Relaxed structures from a DFT study of these cases:
- the reaction O-H* + MoCl5 → O-MoCl4* + HCl at a full inhibitor layer of acetic acid (bound by AcOH + OH* → C2H3O2* + H2O; 3.4 per nm²), less one molecule per cell, on amorphous SiO2 with 4.1 OH per nm²
- MoCl5 adsorbed on a full inhibitor layer of acetic acid (bound by AcOH + OH* → C2H3O2* + H2O; 3.4 per nm²), less one molecule per cell, on amorphous SiO2 with 4.1 OH per nm²
- the reaction [C2H3O2]* + MoCl5 → Cl* + [C2H3O2]MoCl4 at a full inhibitor layer of acetic acid (bound by AcOH + OH* → C2H3O2* + H2O; 3.4 per nm²), less one molecule per cell, on amorphous SiO2 with 4.1 OH per nm²
- the reaction O-H* + MoCl5 → O-MoCl4* + HCl at a full inhibitor layer of acetic acid (bound by AcOH + OH* → C2H3O2* + H2O; 3.4 per nm²) on amorphous SiO2 with 4.1 OH per nm²
- the reaction [C2H3O2]* + MoCl5 → Cl* + [C2H3O2]MoCl4 at a full inhibitor layer of acetic acid (bound by AcOH + OH* → C2H3O2* + H2O; 3.4 per nm²) on amorphous SiO2 with 4.1 OH per nm²
- MoCl5 adsorbed on a full inhibitor layer of acetic acid (bound by AcOH + OH* → C2H3O2* + H2O; 3.4 per nm²) on amorphous SiO2 with 4.1 OH per nm²

They can include metastable forms and reference structures, such as a clean host or a free molecule. Learned potentials proposed many of the starting structures, and made any amorphous part.

A slab (C8Cl4H19MoO64Si29, net moment 1 μB), relaxed in r2SCAN+rVV10 with the first 34 atoms held:
125
Lattice="12.0481 0 0 -0.1842 12.0409 0 0 0 27.5" pbc="T T F"
H 6.495 8.504 6
H 1.397 2.37 6.221
H 5.891 4.253 6.189
H 11.44 11.547 6.235
O 0.269 11.591 6.618
O 0.771 2.226 6.933
O 8.161 3.645 7.092
H 10.633 4.226 7.212
Si 6.606 3.958 7.436
Si 6.571 8.685 7.449
Si 0.771 0.764 7.654
O 7.192 10.182 7.743
H 2.94 4.14 7.884
Si 9.444 3.98 8.027
O 5.941 2.668 8.148
O 7.549 7.546 8.092
O 5.076 8.57 8.086
O 2.237 0.405 8.21
O 6.488 5.182 8.481
O 9.145 0.083 8.704
O 11.695 0.874 8.784
O 9.067 5.368 8.81
O 3.884 10.753 8.875
O 9.703 2.679 8.951
Si 7.654 6.183 8.968
Si 7.948 10.878 9
Si 3.326 0.06 9.347
Si 10.2 1.178 9.301
Si 4.285 9.267 9.312
O 8.806 9.659 9.647
O 2.968 8.441 9.835
O 6.863 11.426 10.101
O 5.329 9.28 10.562
O 2.308 11.819 10.685
Si 3.01 4.297 9.326
O 3.018 5.891 9.467
O 4.472 1.162 9.66
Si 5.356 2.516 9.66
O 4.377 3.745 9.99
O 1.796 3.574 10.121
O 7.301 6.465 10.515
Si 2.847 7.022 10.579
O 6.533 2.63 10.783
O 10.345 1.107 10.905
Si 9.186 9.476 11.22
O 1.41 6.774 11.286
O 10.665 10.023 11.499
O 11.744 3.288 11.561
O 4.132 7.041 11.587
Si 1.318 3.315 11.651
O 9.003 7.963 11.74
Si 7.101 11.489 11.714
O 9.042 3.182 11.751
Si 10.46 2.384 11.908
Si 4.969 8.407 11.923
Si 7.606 2.452 11.978
Si 7.66 7.077 11.958
Si 1.999 0.293 12.129
O 7.934 0.874 12.071
O 8.171 10.365 12.097
O 1.968 1.923 12.203
O 0.305 11.835 12.341
O 6.405 7.958 12.524
O 1.767 4.569 12.596
O 5.866 11.304 12.747
Si 1.221 6.097 12.764
Si 11.423 10.612 12.793
O 4.001 9.263 12.888
O 7.953 5.904 13.017
O 2.731 11.609 13.247
O 11.747 6.069 13.346
O 0.249 9.371 13.326
O 10.728 1.831 13.4
O 7.085 2.83 13.474
O 1.964 7.224 13.683
O 10.39 11.252 13.904
Si 3.347 10.289 13.966
H 5.586 4.788 14.055
H 5.129 6.461 14.315
Si 1.154 8.48 14.336
Si 10.259 0.715 14.44
Si 5.891 11.366 14.394
Si 8.55 5.679 14.5
O 9.238 4.224 14.556
O 8.737 1.036 14.843
Si 7.37 1.918 14.799
C 5.198 5.485 14.8
Si 11.272 6.506 14.848
O 9.691 6.803 14.817
O 6.172 0.855 14.86
O 2.271 9.498 14.889
O 7.146 10.416 14.885
O 4.516 10.768 14.951
H 4.212 5.177 15.138
O 0.075 7.804 15.348
O 1.594 4.996 15.442
H 9.469 3.887 15.453
O 7.429 5.904 15.661
O 11.155 0.915 15.819
H 9.229 9.333 15.895
O 11.501 5.339 15.998
C 6.126 5.589 15.966
O 7.244 2.815 16.16
C 0.692 4.836 16.229
C 7.349 10.274 16.237
H 7.922 8.248 16.323
C 8.357 9.225 16.542
Cl 1.96 0.484 16.563
O 9.288 3.195 17.002
O 6.734 10.94 17.028
O 5.819 5.468 17.116
C 8.11 2.978 17.193
Mo 11.837 0.21 17.346
Cl -0.088 10.044 17.449
H 1.606 3.42 17.519
C 0.782 4.127 17.53
H 8.64 9.272 17.588
H 11.882 3.649 17.769
Cl 9.53 11.992 18.243
H 0.972 4.873 18.306
C 7.444 2.896 18.513
H 6.951 1.926 18.602
H 6.669 3.665 18.551
Cl 0.378 1.272 19.244
H 8.169 3.034 19.309

A slab (C8H20O64Si29), relaxed in r2SCAN+rVV10 with the first 34 atoms held:
121
Lattice="12.0481 0 0 -0.1842 12.0409 0 0 0 27.5" pbc="T T F"
H 6.495 8.504 6
H 1.397 2.37 6.221
H 5.891 4.253 6.189
H 11.44 11.547 6.235
O 0.269 11.591 6.618
O 0.771 2.226 6.933
O 8.161 3.645 7.092
H 10.633 4.226 7.212
Si 6.606 3.958 7.436
Si 6.571 8.685 7.449
Si 0.771 0.764 7.654
O 7.192 10.182 7.743
H 2.94 4.14 7.884
Si 9.444 3.98 8.027
O 5.941 2.668 8.148
O 7.549 7.546 8.092
O 5.076 8.57 8.086
O 2.237 0.405 8.21
O 6.488 5.182 8.481
O 9.145 0.083 8.704
O 11.695 0.874 8.784
O 9.067 5.368 8.81
O 3.884 10.753 8.875
O 9.703 2.679 8.951
Si 7.654 6.183 8.968
Si 7.948 10.878 9
Si 3.326 0.06 9.347
Si 10.2 1.178 9.301
Si 4.285 9.267 9.312
O 8.806 9.659 9.647
O 2.968 8.441 9.835
O 6.863 11.426 10.101
O 5.329 9.28 10.562
O 2.308 11.819 10.685
Si 3.001 4.297 9.326
O 3.006 5.892 9.468
O 4.471 1.164 9.663
Si 5.35 2.522 9.655
O 4.368 3.747 9.988
O 1.79 3.576 10.128
O 7.315 6.459 10.522
Si 2.845 7.023 10.58
O 6.537 2.66 10.759
O 10.339 1.102 10.906
Si 9.2 9.485 11.218
O 1.411 6.777 11.296
O 10.685 10.013 11.495
O 11.743 3.28 11.57
O 4.134 7.039 11.584
Si 1.314 3.312 11.659
O 9.007 7.974 11.744
Si 7.106 11.491 11.712
O 9.047 3.183 11.755
Si 10.459 2.37 11.923
Si 4.971 8.405 11.92
Si 7.6 2.474 11.959
Si 7.669 7.085 11.962
Si 2.005 0.29 12.133
O 7.898 0.893 12.054
O 8.193 10.384 12.094
O 1.971 1.921 12.209
O 0.322 11.815 12.353
O 6.408 7.961 12.522
O 1.763 4.568 12.606
Si 1.228 6.102 12.775
Si 11.416 10.61 12.806
O 5.879 11.271 12.75
O 3.999 9.255 12.889
O 7.972 5.936 13.048
O 2.75 11.615 13.256
O 10.729 1.822 13.409
O 7.049 2.872 13.44
O 11.762 6.064 13.381
O 0.222 9.358 13.363
O 1.967 7.233 13.693
O 10.375 11.258 13.883
Si 3.355 10.284 13.966
H 5.604 4.813 14.072
H 5.177 6.5 14.286
Si 1.151 8.48 14.359
Si 5.889 11.387 14.391
Si 10.243 0.708 14.47
Si 8.557 5.694 14.531
O 9.211 4.218 14.564
O 8.675 1.04 14.737
Si 7.332 1.931 14.743
O 6.105 0.893 14.807
C 5.218 5.534 14.794
Si 11.307 6.487 14.893
O 9.723 6.782 14.881
O 2.268 9.512 14.895
O 7.167 10.499 14.94
O 4.532 10.75 14.956
H 4.219 5.254 15.121
H 9.512 3.875 15.425
O 0.104 7.786 15.399
O 1.632 5.001 15.473
O 7.441 5.917 15.697
H 8.929 8.959 15.707
O 11.02 0.823 15.884
O 11.518 5.252 15.988
C 6.125 5.645 15.975
O 7.212 2.815 16.127
C 0.685 4.668 16.144
C 7.641 10.611 16.216
H 10.61 1.451 16.495
C 8.796 9.704 16.485
H 0.608 2.631 16.641
H 9.7 10.316 16.552
O 9.282 2.913 16.986
O 7.169 11.388 17.005
O 5.788 5.556 17.12
C 8.075 2.904 17.157
C 0.7 3.585 17.168
H 8.652 9.23 17.456
H 1.663 3.588 17.676
H 11.924 3.676 17.87
H 6.775 3.933 18.438
C 7.395 3.033 18.467
H 6.728 2.181 18.608
H 8.126 3.092 19.268

A slab (C8Cl5H20MoO64Si29, net moment 1 μB), relaxed in r2SCAN+rVV10 with the first 34 atoms held:
127
Lattice="12.0481 0 0 -0.1842 12.0409 0 0 0 27.5" pbc="T T F"
H 6.495 8.504 6
H 1.397 2.37 6.221
H 5.891 4.253 6.189
H 11.44 11.547 6.235
O 0.269 11.591 6.618
O 0.771 2.226 6.933
O 8.161 3.645 7.092
H 10.633 4.226 7.212
Si 6.606 3.958 7.436
Si 6.571 8.685 7.449
Si 0.771 0.764 7.654
O 7.192 10.182 7.743
H 2.94 4.14 7.884
Si 9.444 3.98 8.027
O 5.941 2.668 8.148
O 7.549 7.546 8.092
O 5.076 8.57 8.086
O 2.237 0.405 8.21
O 6.488 5.182 8.481
O 9.145 0.083 8.704
O 11.695 0.874 8.784
O 9.067 5.368 8.81
O 3.884 10.753 8.875
O 9.703 2.679 8.951
Si 7.654 6.183 8.968
Si 7.948 10.878 9
Si 3.326 0.06 9.347
Si 10.2 1.178 9.301
Si 4.285 9.267 9.312
O 8.806 9.659 9.647
O 2.968 8.441 9.835
O 6.863 11.426 10.101
O 5.329 9.28 10.562
O 2.308 11.819 10.685
Si 2.981 4.286 9.331
O 2.952 5.88 9.491
O 4.471 1.166 9.664
Si 5.346 2.527 9.655
O 4.359 3.751 9.984
O 1.779 3.542 10.127
O 7.314 6.463 10.519
Si 2.837 7.029 10.587
O 6.533 2.673 10.76
O 10.334 1.098 10.905
Si 9.214 9.489 11.213
O 1.402 6.839 11.324
O 10.703 10.008 11.482
O 11.741 3.271 11.596
O 4.136 7.03 11.576
Si 1.312 3.303 11.668
O 9.012 7.98 11.736
Si 7.109 11.483 11.71
O 9.046 3.175 11.762
Si 10.456 2.356 11.936
Si 4.976 8.394 11.921
Si 7.592 2.48 11.962
Si 7.679 7.086 11.955
Si 2.012 0.287 12.138
O 7.867 0.895 12.065
O 8.221 10.401 12.091
O 1.98 1.919 12.223
O 0.334 11.801 12.369
O 6.413 7.949 12.522
O 1.792 4.59 12.566
O 5.89 11.215 12.747
Si 1.221 6.105 12.768
Si 11.431 10.587 12.804
O 3.986 9.238 12.881
O 8.026 5.924 13.014
O 0.238 9.319 13.336
O 2.769 11.615 13.252
O 10.708 1.78 13.408
O 7.047 2.879 13.447
O 11.773 6.051 13.406
O 1.969 7.169 13.762
O 10.382 11.221 13.887
Si 3.353 10.272 13.958
Si 1.153 8.463 14.366
Si 5.887 11.354 14.382
Si 10.238 0.673 14.476
H 4.574 4.172 14.533
Si 8.592 5.706 14.504
O 9.222 4.226 14.603
O 8.666 1.026 14.743
Si 7.317 1.904 14.724
O 6.083 0.872 14.756
H 2.922 3.545 14.795
Si 11.322 6.479 14.92
O 9.742 6.8 14.869
O 2.257 9.514 14.885
O 0.571 3.659 15.017
O 7.154 10.487 14.979
O 4.528 10.73 14.954
C 3.886 3.73 15.262
O 0.098 7.8 15.411
H 9.387 3.844 15.489
H 4.341 2.804 15.615
Cl 7.09 6.011 15.837
H 9.449 9.643 15.816
O 11.005 0.758 15.894
C 0.161 4.138 16.041
O 7.133 2.748 16.13
O 11.573 5.342 16.081
C 7.612 10.622 16.258
C 3.745 4.674 16.383
H 10.66 1.423 16.5
H 8.223 8.624 16.547
O 2.705 5.38 16.591
C 8.667 9.62 16.576
Cl 4.435 7.917 16.781
O 9.176 2.977 17.004
O 7.186 11.467 17.004
C 7.97 2.869 17.164
O 4.679 4.879 17.234
H 0.783 2.577 17.338
C 0.26 3.528 17.397
H 9.078 9.818 17.561
H 11.31 3.397 17.814
H 0.794 4.21 18.06
Mo 3.606 6.351 18.252
H 6.442 3.561 18.448
C 7.283 2.868 18.478
Cl 1.694 7.466 18.535
H 6.873 1.867 18.639
H 7.977 3.122 19.274
Cl 2.904 4.622 19.643
Cl 5.334 6.739 19.643

A slab (C6ClH17O62Si29), relaxed in r2SCAN+rVV10 with the first 34 atoms held:
115
Lattice="12.0481 0 0 -0.1842 12.0409 0 0 0 27.5" pbc="T T F"
H 6.495 8.504 6
H 1.397 2.37 6.221
H 5.891 4.253 6.189
H 11.44 11.547 6.235
O 0.269 11.591 6.618
O 0.771 2.226 6.933
O 8.161 3.645 7.092
H 10.633 4.226 7.212
Si 6.606 3.958 7.436
Si 6.571 8.685 7.449
Si 0.771 0.764 7.654
O 7.192 10.182 7.743
H 2.94 4.14 7.884
Si 9.444 3.98 8.027
O 5.941 2.668 8.148
O 7.549 7.546 8.092
O 5.076 8.57 8.086
O 2.237 0.405 8.21
O 6.488 5.182 8.481
O 9.145 0.083 8.704
O 11.695 0.874 8.784
O 9.067 5.368 8.81
O 3.884 10.753 8.875
O 9.703 2.679 8.951
Si 7.654 6.183 8.968
Si 7.948 10.878 9
Si 3.326 0.06 9.347
Si 10.2 1.178 9.301
Si 4.285 9.267 9.312
O 8.806 9.659 9.647
O 2.968 8.441 9.835
O 6.863 11.426 10.101
O 5.329 9.28 10.562
O 2.308 11.819 10.685
Si 2.999 4.298 9.327
O 2.997 5.893 9.466
O 4.47 1.165 9.662
Si 5.35 2.524 9.656
O 4.368 3.75 9.985
O 1.789 3.573 10.128
O 7.316 6.461 10.52
Si 2.845 7.023 10.58
O 6.537 2.663 10.76
O 10.335 1.101 10.906
Si 9.203 9.489 11.217
O 1.41 6.78 11.299
O 10.689 10.015 11.497
O 11.74 3.277 11.567
O 4.136 7.036 11.578
Si 1.312 3.311 11.658
O 9.009 7.979 11.74
Si 7.106 11.494 11.711
O 9.045 3.185 11.757
Si 10.456 2.37 11.922
Si 4.972 8.399 11.922
Si 7.594 2.481 11.965
Si 7.671 7.09 11.957
Si 2.007 0.289 12.134
O 7.89 0.898 12.057
O 8.201 10.394 12.092
O 1.969 1.92 12.208
O 0.323 11.815 12.355
O 6.411 7.96 12.521
O 1.757 4.567 12.606
O 5.879 11.263 12.747
Si 1.23 6.102 12.775
Si 11.416 10.611 12.81
O 3.993 9.255 12.88
O 8.003 5.935 13.03
O 2.752 11.615 13.256
O 10.724 1.829 13.412
O 7.048 2.878 13.448
O 11.765 6.061 13.39
O 0.216 9.357 13.372
O 1.964 7.232 13.697
O 10.376 11.265 13.886
Si 3.357 10.28 13.962
Si 1.154 8.481 14.362
Si 5.889 11.381 14.385
Si 10.237 0.715 14.472
Si 8.551 5.736 14.526
O 9.154 4.244 14.629
O 8.669 1.046 14.743
Si 7.322 1.932 14.743
O 6.101 0.887 14.798
Si 11.314 6.492 14.898
O 9.731 6.807 14.876
O 2.27 9.514 14.896
O 7.178 10.505 14.93
O 4.536 10.741 14.953
O 0.113 7.785 15.411
H 9.489 3.931 15.487
O 1.605 4.989 15.517
H 8.998 9.022 15.67
O 11.007 0.836 15.89
Cl 7.049 6.097 15.853
O 11.486 5.256 15.999
O 7.182 2.781 16.151
C 0.647 4.658 16.169
C 7.639 10.607 16.208
H 10.58 1.461 16.492
C 8.826 9.738 16.468
H 9.704 10.382 16.567
H 0.59 2.612 16.651
O 9.238 2.904 17.043
O 7.133 11.35 17.011
C 8.026 2.911 17.177
C 0.634 3.566 17.186
H 8.686 9.228 17.422
H 1.57 3.586 17.74
H 11.824 3.636 17.849
H 6.577 3.881 18.375
C 7.32 3.089 18.475
H 6.781 2.165 18.701
H 8.029 3.316 19.267
